Relaxed point defects in Ge3Si (P-4m2)

Each is one defect in a periodic cell, named by the atoms that it adds and removes. Nearby atoms may have rearranged, and its site needn't be the most stable one. Unless it was free, the lattice is the bulk crystal's, which may come from another functional.

One interstitial Mg atom (Ge72MgSi24, charge +2), relaxed in r2SCAN:
97
Lattice="7.9324 0 -11.2091 3.9662 11.8987 -5.6045 7.9324 3.9662 11.2091" pbc="T T T"
Ge 9.918 7.955 -12.633
Ge 9.911 11.882 -12.622
Ge 13.879 11.876 -12.623
Ge 11.902 7.94 -11.215
Ge 11.894 11.899 -11.202
Ge 7.933 5.984 -9.757
Ge 11.894 5.981 -9.757
Ge 7.95 9.914 -9.79
Ge 11.903 9.921 -9.773
Ge 15.857 13.885 -9.776
Ge 7.822 1.993 -9.696
Si 9.914 5.953 -8.402
Si 9.919 9.902 -8.414
Si 13.883 9.911 -8.41
Si 13.879 13.877 -8.409
Si 9.912 1.981 -8.349
Ge 5.949 11.789 -7.12
Ge 9.941 11.897 -7.055
Ge 5.944 3.982 -7.016
Ge 9.914 3.992 -7.016
Ge 5.949 7.908 -7.028
Ge 9.918 7.937 -7.031
Ge 13.878 7.937 -7.036
Ge 13.879 11.899 -7.044
Ge 7.928 3.966 -5.597
Ge 11.9 3.966 -5.596
Ge 7.936 7.92 -5.612
Ge 11.901 7.931 -5.608
Ge 7.977 11.85 -5.608
Ge 11.907 11.894 -5.607
Ge 15.858 11.907 -5.618
Ge 19.786 15.822 -5.609
Ge 3.99 1.987 -4.189
Ge 7.936 1.989 -4.17
Ge 3.983 5.961 -4.184
Ge 7.937 5.953 -4.167
Ge 11.89 5.958 -4.173
Ge 3.97 9.896 -4.153
Ge 7.931 9.889 -4.155
Ge 11.891 9.917 -4.176
Ge 15.837 9.926 -4.195
Ge 11.925 13.887 -4.184
Ge 15.865 13.884 -4.175
Si 17.84 10.001 -2.873
Si 5.954 1.978 -2.809
Si 9.916 5.945 -2.801
Si 13.873 5.945 -2.811
Si 5.953 5.952 -2.808
Si 5.951 9.905 -2.799
Si 9.92 9.901 -2.803
Si 13.872 9.916 -2.811
Si 13.893 13.877 -2.804
Si 17.84 13.886 -2.809
Si 10.006 13.876 -2.739
Ge 13.853 3.966 -1.45
Ge 1.98 4.071 -1.513
Ge 13.852 7.932 -1.45
Ge 5.974 3.966 -1.449
Ge 9.913 3.965 -1.437
Ge 5.95 7.929 -1.428
Ge 9.91 7.927 -1.429
Ge 9.914 11.873 -1.417
Ge 13.875 11.897 -1.439
Mg 1.982 1.984 0.003
Ge 4.008 4.011 -0.001
Ge 7.939 3.973 0.001
Ge 11.888 3.959 -0.003
Ge 7.931 7.935 -0.002
Ge 11.889 7.937 0.002
Ge 15.816 7.982 -0.003
Ge 7.932 11.896 0.006
Ge 11.902 11.882 -0.005
Ge 15.858 11.898 -0.018
Ge 15.851 15.858 -0.006
Ge 7.924 5.959 1.431
Ge 11.866 5.952 1.419
Ge 7.93 9.916 1.435
Ge 11.892 9.917 1.438
Ge 11.871 13.879 1.412
Ge 4.07 1.986 1.514
Si 13.877 13.784 2.73
Si 9.899 5.946 2.8
Si 5.952 5.953 2.802
Si 9.91 9.913 2.8
Si 13.872 9.902 2.796
Si 9.906 13.87 2.796
Si 13.784 5.945 2.862
Ge 5.949 3.989 4.189
Ge 9.912 3.967 4.164
Ge 9.912 7.933 4.166
Ge 9.908 11.897 4.169
Ge 7.941 3.966 5.6
Ge 7.933 7.935 5.591
Ge 11.885 7.939 5.599
Ge 11.891 11.9 5.589
Ge 7.91 5.958 7.024
Si 9.917 5.943 8.347
